Relaxed structures: P63/mmc Ti2GaN(10-11) on P63/mmc Ta4AlC3(0001)

1 cell of Ti2GaN(10-11) on 5 of Ta4AlC3(0001), with [1-210] along [11-20]; the film is strained by +4.2% and +0.1% in the plane and −0.6% along its normal. The learned potential PET-MAD placed the film on the substrate, for up to three pairs of terminations. DFT then relaxed up to 6 Å on each side of the interface, with the rest of the substrate held and the rest of the film rigid, and the same atoms of each slab alone.

The interface (5 Al, 15 C, 10 Ga, 10 N, 20 Ta and 20 Ti atoms), relaxed in r2SCAN+rVV10:
80
Lattice="3.1185 0 0 -1.5592 13.5033 0 0 0 38.4" pbc="T T F"
Al 1.56 0.896 7.588
Al 0 3.596 7.588
Al 1.56 6.297 7.588
Al 0 8.998 7.588
Al 1.56 11.698 7.588
Ta 3.115 0.004 9.781
Ta 1.556 2.704 9.781
Ta -0.004 5.405 9.781
Ta 1.556 8.106 9.781
Ta -0.004 10.806 9.781
C -0.002 1.801 10.975
C 1.557 4.502 10.975
C -0.002 7.203 10.975
C 1.557 9.903 10.975
C -0.002 12.604 10.975
Ta 1.558 0.899 12.261
Ta -0.001 3.6 12.261
Ta 1.558 6.3 12.261
Ta -0.001 9.001 12.261
Ta 1.558 11.702 12.261
C 1.557 2.68 13.574
C -0.001 5.405 13.563
C 1.558 8.126 13.58
C -0.002 10.823 13.595
C 1.558 13.489 13.603
Ta -0.001 1.771 14.939
Ta 1.559 4.496 14.886
Ta -0.001 7.201 14.882
Ta 1.558 9.964 14.95
Ta -0.001 12.628 14.988
C -0.001 3.6 16.134
C 1.558 6.261 16.134
C -0.001 9.051 16.176
C 1.558 0.901 16.269
C 1.558 11.733 16.287
Ta -0.002 5.361 17.344
Ta 1.557 8.079 17.273
Ta 1.558 2.753 17.355
Ta -0.001 0.067 17.509
Ta -0.002 10.836 17.549
Ga -0.002 7.135 19.421
Ti 1.556 9.333 19.586
Ti -0.002 2.595 19.686
N -0.002 10.62 19.781
Ti 1.558 4.987 19.926
Ti 1.557 11.897 20.246
Ga 1.557 0.574 20.417
N -0.001 4.081 21.051
Ga 1.559 7.556 21.64
Ti -0.002 9.868 21.801
Ti 1.558 3.112 22.069
N 1.557 11.23 22.272
Ti 0 5.52 22.506
Ti 0 12.463 22.877
Ga 0 1.215 23.32
N 1.56 4.59 23.562
Ga -0.001 8.065 23.906
Ti 1.557 10.378 24.205
Ti 0.002 3.695 24.612
N -0.001 11.643 24.814
Ti 1.559 6.082 25.016
Ti 1.557 12.916 25.433
Ga 1.56 1.723 25.86
N 0.001 5.138 26.074
Ga 1.56 8.577 26.377
Ti 0 10.852 26.701
Ti 1.561 4.193 27.144
N 1.559 12.125 27.321
Ti 0.001 6.584 27.504
Ti -0.002 13.427 27.927
Ga 0.001 2.214 28.267
N 1.56 5.656 28.617
Ga 0.007 9.088 28.86
Ti 1.561 11.394 29.217
Ti 0.003 4.731 29.7
N 0.002 12.62 29.915
Ti 1.56 7.034 30.116
Ti 0.002 0.377 30.292
Ga 1.563 2.619 30.611
N 0.003 6.258 30.87

The strained slab of P63/mmc Ti2GaN(10-11) alone (10 Ga, 10 N and 20 Ti atoms), relaxed in r2SCAN+rVV10:
40
Lattice="3.1185 0 0 -1.5592 13.5033 0 0 0 25.6" pbc="T T F"
Ga -0.005 7.22 6.88
Ti 1.552 9.463 7.219
Ti -0.003 2.759 7.567
N -0.007 10.758 7.59
Ti 1.555 5.145 7.903
Ti 1.552 11.954 8.298
Ga 1.555 0.77 8.697
N -0.004 4.207 8.935
Ga 1.555 7.621 9.257
Ti -0.006 9.91 9.589
Ti 1.554 3.268 9.989
N 1.553 11.221 10.194
Ti -0.004 5.665 10.399
Ti -0.005 12.49 10.818
Ga -0.006 1.283 11.166
N 1.555 4.706 11.465
Ga -0.008 8.128 11.709
Ti 1.552 10.424 12.093
Ti -0.003 3.767 12.511
N -0.006 11.714 12.713
Ti 1.555 6.154 12.915
Ti 1.552 12.988 13.332
Ga 1.556 1.795 13.759
N -0.004 5.21 13.973
Ga 1.556 8.649 14.277
Ti -0.004 10.924 14.6
Ti 1.556 4.265 15.043
N 1.554 12.197 15.22
Ti -0.003 6.656 15.403
Ti -0.007 13.499 15.826
Ga -0.003 2.286 16.166
N 1.556 5.728 16.516
Ga 0.003 9.16 16.76
Ti 1.556 11.466 17.116
Ti -0.002 4.803 17.6
N -0.002 12.692 17.814
Ti 1.555 7.106 18.016
Ti -0.002 0.449 18.191
Ga 1.559 2.691 18.51
N -0.002 6.329 18.77

The interface (5 Al, 15 C, 10 Ga, 10 N, 20 Ta and 20 Ti atoms), relaxed in r2SCAN+rVV10:
80
Lattice="3.1185 0 0 -1.5592 13.5033 0 0 0 38.4" pbc="T T F"
Al 1.56 0.896 7.605
Al 0 3.596 7.605
Al 1.56 6.297 7.605
Al 0 8.998 7.605
Al 1.56 11.698 7.605
Ta 3.115 0.004 9.798
Ta 1.556 2.704 9.798
Ta -0.004 5.405 9.798
Ta 1.556 8.106 9.798
Ta -0.004 10.806 9.798
C -0.002 1.801 10.992
C 1.557 4.502 10.992
C -0.002 7.203 10.992
C 1.557 9.903 10.992
C -0.002 12.604 10.992
Ta 1.558 0.899 12.278
Ta -0.001 3.6 12.278
Ta 1.558 6.3 12.278
Ta -0.001 9.001 12.278
Ta 1.558 11.702 12.278
C 1.557 2.699 13.592
C -0.001 5.415 13.599
C 1.558 8.121 13.607
C -0.002 10.807 13.602
C 1.558 13.484 13.604
Ta 0 1.755 14.915
Ta 1.559 4.542 14.923
Ta -0.001 7.21 14.937
Ta 1.559 9.942 14.966
Ta 0 12.604 14.975
C -0.001 3.613 16.142
C 1.558 0.849 16.196
C 1.558 6.272 16.223
C -0.002 9.07 16.218
C 1.558 11.735 16.281
Ta 1.558 2.67 17.297
Ta 1.556 8.12 17.316
Ta -0.001 0.083 17.471
Ta 0 5.347 17.471
Ta -0.001 10.879 17.558
N 1.558 4.228 18.715
Ga 0 7.361 19.479
Ti 1.56 9.518 19.644
Ti -0.001 3.098 19.665
N 0 10.813 19.831
Ga 1.558 0.898 20.188
Ti 1.56 5.397 20.271
Ti 1.558 12.12 20.258
N 0 4.386 21.236
Ga 1.561 7.878 21.803
Ti 0 10.176 21.892
Ti 1.56 3.384 22.223
N 1.559 11.54 22.35
Ti 0.002 5.846 22.712
Ti 0.001 12.765 22.975
Ga 0.001 1.5 23.466
N 1.561 4.872 23.701
Ga 0.001 8.377 24.029
Ti 1.559 10.665 24.32
Ti 0.002 3.994 24.736
N -0.001 11.942 24.939
Ti 1.56 6.381 25.141
Ti 1.557 13.216 25.558
Ga 1.56 2.025 25.988
N 0.001 5.444 26.186
Ga 1.562 8.87 26.512
Ti 0.001 11.157 26.834
Ti 1.561 4.497 27.255
N 1.559 12.428 27.451
Ti 0.002 6.87 27.67
Ti 1.557 0.23 28.048
Ga 0.001 2.527 28.405
N 1.562 5.931 28.712
Ga 0.003 9.4 29.065
Ti 1.561 11.72 29.357
Ti 0.004 4.995 29.75
N 0.003 12.955 30.042
Ti 1.561 7.36 30.109
Ti 0.003 0.722 30.416
Ga 1.565 2.964 30.821

The strained slab of P63/mmc Ti2GaN(10-11) alone (10 Ga, 10 N and 20 Ti atoms), relaxed in r2SCAN+rVV10:
40
Lattice="3.1185 0 0 -1.5592 13.5033 0 0 0 25.6" pbc="T T F"
N 1.555 3.815 6.84
Ga -0.004 7.52 7.104
Ti 1.556 9.742 7.404
Ti -0.004 3.033 7.624
N -0.004 11.034 7.781
Ti 1.555 5.364 7.972
Ti 1.554 12.229 8.482
Ga 1.554 1.012 8.886
N -0.004 4.465 9.08
Ga 1.555 7.881 9.444
Ti -0.007 10.159 9.765
Ti 1.555 3.51 10.187
N 1.554 11.476 10.372
Ti -0.003 5.925 10.566
Ti -0.005 12.748 10.993
Ga -0.005 1.526 11.343
N 1.556 4.964 11.622
Ga -0.005 8.384 11.891
Ti 1.553 10.684 12.267
Ti -0.003 4.013 12.684
N -0.006 11.96 12.886
Ti 1.554 6.4 13.088
Ti 1.552 13.234 13.505
Ga 1.555 2.043 13.935
N -0.004 5.463 14.133
Ga 1.556 8.888 14.46
Ti -0.004 11.176 14.782
Ti 1.556 4.515 15.202
N 1.554 12.447 15.399
Ti -0.003 6.888 15.617
Ti 1.552 0.248 15.995
Ga -0.004 2.545 16.353
N 1.556 5.949 16.66
Ga -0.002 9.419 17.012
Ti 1.556 11.739 17.305
Ti -0.001 5.013 17.698
N -0.003 12.974 17.989
Ti 1.556 7.379 18.056
Ti -0.002 0.74 18.363
Ga 1.56 2.982 18.768

The interface (5 Al, 15 C, 10 Ga, 10 N, 20 Ta and 20 Ti atoms), relaxed in r2SCAN+rVV10:
80
Lattice="3.1185 0 0 -1.5592 13.5033 0 0 0 35.84" pbc="T T F"
Ta 0.001 0.004 6.513
Ta 1.56 2.704 6.513
Ta 0.001 5.405 6.513
Ta 1.561 8.106 6.513
Ta 0.001 10.806 6.513
C 1.562 0.903 7.715
C 0.003 3.604 7.715
C 1.562 6.305 7.715
C 0.003 9.005 7.715
C 1.562 11.706 7.715
Ta 0.004 1.803 8.997
Ta 1.563 4.503 8.997
Ta 0.004 7.204 8.997
Ta 1.563 9.905 8.997
Ta 0.004 12.605 8.997
C 0.002 0 10.323
C 1.561 2.7 10.323
C 0.002 5.401 10.323
C 1.561 8.102 10.323
C 0.002 10.802 10.323
Ta 1.561 0.916 11.631
Ta 1.561 11.692 11.612
Ta 0.002 3.609 11.676
Ta 1.562 6.304 11.679
Ta 0.002 8.981 11.659
C 0.002 1.816 12.927
C 1.561 9.878 12.916
C 0.002 12.595 12.851
C 1.561 4.513 12.953
C 0.002 7.208 12.974
Ta 1.561 13.476 14.044
Ta 0.001 10.829 14.081
Ta 1.56 2.692 14.171
Ta 0.002 5.421 14.183
Ta 1.56 8.118 14.206
Al 1.561 0.517 16.192
Al 0.002 9.302 16.288
Al 1.561 11.686 16.289
Al 1.561 4.689 16.417
Al 0.001 2.572 16.717
Ti 0.001 6.794 17.357
N 1.561 5.651 18.148
Ti 0.001 0.153 18.304
Ga 1.562 8.909 18.35
Ti 0.005 11.191 18.607
Ti 0.002 4.402 18.834
Ga 1.56 2.142 19.349
N 1.561 12.179 19.653
Ti 1.56 6.475 20.076
Ga 0.002 8.633 20.452
Ti 0 13.14 20.661
N 0.002 5.183 20.758
Ti 1.562 10.717 21.077
Ti 1.561 3.928 21.43
Ga -0.001 1.631 21.814
N 0.003 11.718 22.131
Ga 1.56 8.209 22.587
Ti 0.002 5.971 22.693
Ti 1.562 12.643 23.149
N 1.56 4.695 23.351
Ti 0.002 10.256 23.553
Ti -0.001 3.421 23.971
Ga 1.562 1.112 24.398
N 1.562 11.2 24.612
Ga 0.003 7.761 24.915
Ti 1.561 5.486 25.239
Ti 0.003 12.145 25.681
N 0.001 4.213 25.858
Ti 1.562 9.754 26.041
Ti 1.559 2.911 26.465
Ga 0.003 0.62 26.805
N 0.003 10.682 27.154
Ga 1.568 7.25 27.398
Ti 0.003 4.944 27.754
Ti 1.563 11.607 28.238
N 1.563 3.718 28.452
Ti 0.002 9.304 28.654
Ti 0.004 2.458 28.829
Ga 1.565 0.216 29.148
N 1.564 10.08 29.408
